Relaxed structures from a DFT study of PF3 adsorbed on Ru(0001) precovered with 2.5 I per nm²

They can include metastable forms and reference structures, such as a clean host or a free molecule. Learned potentials proposed many of the starting structures, and made any amorphous part.

A slab (I4Ru100), relaxed in rev-vdW-DF2 with the first 50 atoms held:
104
Lattice="13.5531 0 0 -6.7765 11.7373 0 0 0 22.5" pbc="T T F"
Ru 0 1.565 6
Ru 2.711 1.565 6
Ru 5.421 1.565 6
Ru 8.132 1.565 6
Ru 10.842 1.565 6
Ru -1.355 3.912 6
Ru 1.355 3.912 6
Ru 4.066 3.912 6
Ru 6.777 3.912 6
Ru 9.487 3.912 6
Ru -2.711 6.26 6
Ru 0 6.26 6
Ru 2.711 6.26 6
Ru 5.421 6.26 6
Ru 8.132 6.26 6
Ru -4.066 8.607 6
Ru -1.355 8.607 6
Ru 1.355 8.607 6
Ru 4.066 8.607 6
Ru 6.776 8.607 6
Ru -5.421 10.955 6
Ru -2.711 10.955 6
Ru 0 10.955 6
Ru 2.711 10.955 6
Ru 5.421 10.955 6
Ru 1.355 0.782 8.138
Ru 4.066 0.782 8.138
Ru 6.777 0.782 8.138
Ru 9.487 0.782 8.138
Ru 12.198 0.782 8.138
Ru 0 3.13 8.138
Ru 2.711 3.13 8.138
Ru 5.421 3.13 8.138
Ru 8.132 3.13 8.138
Ru 10.843 3.13 8.138
Ru -1.355 5.477 8.138
Ru 1.355 5.477 8.138
Ru 4.066 5.477 8.138
Ru 6.777 5.477 8.138
Ru 9.487 5.477 8.138
Ru -2.711 7.825 8.138
Ru 0 7.825 8.138
Ru 2.711 7.825 8.138
Ru 5.421 7.825 8.138
Ru 8.132 7.825 8.138
Ru -4.066 10.172 8.138
Ru -1.355 10.172 8.138
Ru 1.355 10.172 8.138
Ru 4.066 10.172 8.138
Ru 6.777 10.172 8.138
Ru -0.006 1.568 10.278
Ru 2.709 1.564 10.278
Ru 5.421 1.578 10.27
Ru 8.137 1.571 10.279
Ru 10.848 1.567 10.273
Ru -1.355 3.918 10.279
Ru 1.349 3.911 10.272
Ru 4.073 3.912 10.281
Ru 6.779 3.914 10.281
Ru 9.486 3.912 10.27
Ru -2.706 6.257 10.278
Ru -0.012 6.265 10.271
Ru 2.713 6.27 10.278
Ru 5.433 6.255 10.268
Ru 8.133 6.261 10.279
Ru -4.068 8.597 10.27
Ru -1.354 8.611 10.276
Ru 1.359 8.597 10.269
Ru 4.056 8.601 10.277
Ru 6.785 8.604 10.277
Ru -2.701 10.949 10.283
Ru -0.008 10.95 10.278
Ru -5.419 10.956 10.276
Ru 2.706 10.959 10.274
Ru 5.421 10.963 10.274
Ru 1.34 0.791 12.349
Ru 4.077 0.79 12.339
Ru 6.772 0.801 12.345
Ru 12.198 0.825 12.335
Ru -0.041 3.124 12.335
Ru 2.708 3.138 12.341
Ru 5.459 3.138 12.335
Ru 10.852 3.144 12.336
Ru 8.132 3.171 12.341
Ru -1.369 5.48 12.34
Ru 4.088 5.476 12.345
Ru 6.801 5.465 12.338
Ru 9.489 5.474 12.343
Ru -2.704 7.811 12.337
Ru -0.015 7.824 12.332
Ru 2.676 7.832 12.336
Ru 5.436 7.809 12.342
Ru 8.166 7.79 12.337
Ru -4.05 10.148 12.349
Ru -1.353 10.124 12.342
Ru 1.344 10.15 12.35
Ru 4.068 10.168 12.34
Ru 6.773 10.172 12.342
Ru 9.5 0.804 12.351
Ru 1.335 5.49 12.351
I 8.134 0 14.571
I 2.713 4.706 14.574
I 5.422 9.38 14.576
I -4.05 11.73 14.57
